Relaxed point defects in La7Sr5Cu12O36 (P-42m)

Each is one defect in a periodic cell, named by the atoms that it adds and removes. Nearby atoms may have rearranged, and its site needn't be the most stable one. Unless it was free, the lattice is the bulk crystal's, which may come from another functional.

One O vacancy (Cu48La28O143Sr20), relaxed in r2SCAN:
239
Lattice="10.8121 0 0 10.8121 10.8121 0 21.6241 0 23.1338" pbc="T T T"
La 5.406 -0.001 0.011
La 10.814 0.002 0.003
La 8.119 2.713 0.002
La 13.524 2.712 0.01
O 5.341 2.78 0.007
O 10.753 2.767 0.013
O 8.172 5.35 0.006
O 13.592 5.341 0.007
La 10.811 5.406 0.011
La 16.221 5.409 0.004
La 13.525 8.119 0.002
La 18.929 8.117 0.003
O 10.743 8.182 0.007
O 16.162 8.172 0.006
O 18.994 10.743 0.007
O 13.579 10.753 0.013
O 6.895 1.489 1.804
O 12.301 1.489 1.812
O 12.301 6.895 1.804
O 17.709 6.897 1.812
O 4.173 1.231 1.869
O 9.578 1.227 1.868
Cu 5.405 2.702 1.947
Cu 10.81 2.7 1.947
O 6.635 4.176 1.869
O 12.043 4.173 1.869
Cu 8.105 5.405 1.948
Cu 13.514 5.405 1.947
O 9.579 6.633 1.87
O 14.988 6.635 1.869
Cu 10.809 8.106 1.946
Cu 16.217 8.105 1.948
O 12.04 9.578 1.868
O 17.445 9.579 1.87
Cu 13.512 10.81 1.947
Cu 18.918 10.809 1.946
O 9.299 3.896 1.999
O 14.706 3.894 2.006
O 14.708 9.299 1.999
O 20.11 9.298 2.006
O 8.039 0.086 3.857
O 13.447 0.082 3.851
O 10.895 2.634 3.851
O 16.306 2.633 3.858
La 8.096 2.687 3.918
La 13.498 2.686 3.916
Sr 10.8 5.394 3.905
Sr 16.206 5.394 3.907
O 13.445 5.494 3.858
O 18.852 5.491 3.862
O 16.304 8.04 3.862
O 21.71 8.039 3.857
La 13.5 8.096 3.918
La 18.905 8.092 3.92
Sr 16.206 10.8 3.905
Sr 21.612 10.8 3.902
O 9.469 4.06 5.68
O 14.872 4.06 5.684
O 14.872 9.469 5.68
O 20.279 9.467 5.68
O 9.36 1.445 5.785
O 14.763 1.444 5.782
Cu 10.806 2.7 5.799
Cu 16.216 2.698 5.793
O 17.665 3.95 5.783
O 12.256 3.951 5.782
Cu 13.51 5.404 5.793
Cu 18.917 5.4 5.8
O 14.762 6.853 5.783
O 20.168 6.852 5.787
Cu 16.212 8.105 5.8
Cu 21.618 8.104 5.795
O 17.664 9.356 5.787
O 23.07 9.36 5.785
Cu 18.916 10.806 5.795
Cu 24.324 10.806 5.799
O 12.146 1.334 5.899
O 17.553 1.332 5.898
O 17.549 6.737 5.91
O 22.956 6.741 5.898
Sr 10.816 0.004 7.716
Sr 16.222 0.006 7.73
La 13.523 2.711 7.711
La 18.927 2.702 7.732
O 10.711 2.779 7.73
O 16.137 2.764 7.714
O 13.576 5.325 7.714
O 18.998 5.298 7.729
Sr 16.219 5.407 7.736
Sr 21.63 5.41 7.73
La 18.924 8.112 7.73
La 24.327 8.114 7.732
O 16.11 8.186 7.729
O 21.535 8.174 7.717
O 18.986 10.723 7.717
O 24.403 10.711 7.73
O 12.243 1.431 9.491
O 17.645 1.422 9.544
O 17.637 6.825 9.524
O 23.046 6.833 9.544
O 20.271 1.344 9.641
O 14.864 1.35 9.639
Cu 16.222 2.698 9.633
O 22.975 4.052 9.639
Cu 18.924 5.395 9.645
Cu 24.322 5.41 9.633
O 20.27 6.746 9.641
Cu 21.617 8.102 9.635
Cu 27.019 8.112 9.645
O 22.968 9.459 9.641
O 28.37 9.458 9.641
Cu 29.726 10.805 9.635
Cu 13.503 0.005 9.654
Cu 21.629 2.691 9.654
O 14.809 3.997 9.713
O 17.585 4.036 9.652
O 25.66 6.773 9.652
O 20.18 9.368 9.736
O 20.207 3.958 9.803
O 25.583 9.395 9.803
La 13.563 2.751 11.491
Sr 21.56 10.748 11.482
O 18.852 0.08 11.565
O 13.342 0.18 11.633
O 21.804 2.53 11.633
O 16.284 2.625 11.564
La 18.891 2.679 11.563
Sr 16.219 5.407 11.554
Sr 21.608 5.409 11.551
O 18.837 5.508 11.567
O 24.249 5.472 11.564
O 21.704 8.04 11.565
O 27.132 8.025 11.567
La 18.904 8.092 11.562
La 24.303 8.079 11.563
Sr 27.034 10.796 11.551
O 20.243 4.128 13.413
O 25.74 4.116 13.404
O 25.752 9.431 13.413
O 31.099 9.475 13.406
O 20.242 1.444 13.491
O 14.597 1.516 13.5
Cu 16.201 2.703 13.489
Cu 21.623 2.713 13.479
O 23.14 3.785 13.5
O 17.662 3.939 13.479
Cu 18.913 5.411 13.481
Cu 24.327 5.389 13.489
O 20.186 6.867 13.483
O 25.564 6.85 13.479
Cu 21.623 8.113 13.486
Cu 27.035 8.101 13.481
O 23.069 9.43 13.491
O 28.491 9.374 13.483
Cu 24.337 10.811 13.479
Cu 29.737 10.81 13.486
O 17.532 1.331 13.573
O 22.955 6.72 13.573
O 28.377 6.752 13.6
O 24.233 0.084 15.339
O 21.708 2.609 15.339
Sr 16.224 0.001 15.415
La 18.921 2.702 15.393
O 26.995 2.753 15.414
O 29.776 5.348 15.402
Sr 21.625 5.412 15.415
O 24.378 5.37 15.414
Sr 27.048 5.423 15.405
La 24.326 8.108 15.393
La 29.731 8.107 15.396
O 32.381 8.14 15.407
O 26.972 8.152 15.402
O 29.764 10.756 15.407
La 24.385 2.761 15.497
Sr 32.385 10.761 15.48
Cu 18.922 0.005 17.342
Cu 24.324 0.017 17.334
O 20.312 1.324 17.339
O 25.72 1.324 17.34
O 17.693 1.473 17.283
Cu 21.641 2.699 17.334
Cu 27.046 2.707 17.348
O 20.18 3.935 17.349
O 22.948 4.096 17.34
O 28.368 4.084 17.348
Cu 24.331 5.422 17.348
Cu 29.743 5.407 17.333
O 25.708 6.744 17.348
O 31.119 6.731 17.341
O 23.097 6.881 17.283
O 28.496 6.872 17.295
Cu 27.031 8.119 17.333
Cu 32.442 8.109 17.342
O 36.371 9.368 17.349
O 28.355 9.495 17.341
O 33.761 9.5 17.339
O 23.11 1.486 17.371
O 25.579 3.955 17.43
O 30.986 9.362 17.407
Sr 21.632 0.008 19.237
Sr 27.035 0.004 19.23
La 29.747 2.712 19.214
Sr 27.038 5.414 19.224
Sr 32.44 5.411 19.23
La 29.736 8.112 19.22
La 35.148 8.122 19.214
O 24.312 0.033 19.279
O 18.88 0.069 19.278
O 21.657 2.688 19.279
La 24.335 2.711 19.257
O 27.098 2.653 19.282
O 24.277 5.474 19.282
O 29.711 5.454 19.268
O 27.078 8.086 19.268
O 32.505 8.068 19.278
Cu 24.336 0.002 21.193
Cu 29.738 0.005 21.193
O 25.524 1.516 21.236
O 30.931 1.516 21.233
Cu 27.039 2.709 21.195
Cu 32.438 2.712 21.193
O 28.55 3.898 21.23
O 33.952 3.9 21.236
O 25.813 4.189 21.178
O 31.221 4.192 21.202
Cu 29.74 5.411 21.19
Cu 35.145 5.415 21.195
O 30.927 6.924 21.228
O 36.335 6.926 21.23
Cu 32.441 8.114 21.193
Cu 37.847 8.116 21.19
O 33.953 9.307 21.233
O 39.36 9.303 21.228
O 31.219 9.595 21.182
O 36.628 9.597 21.202
O 22.859 1.235 21.331
O 28.262 6.637 21.333
O 28.264 1.231 21.36
O 33.667 6.64 21.36
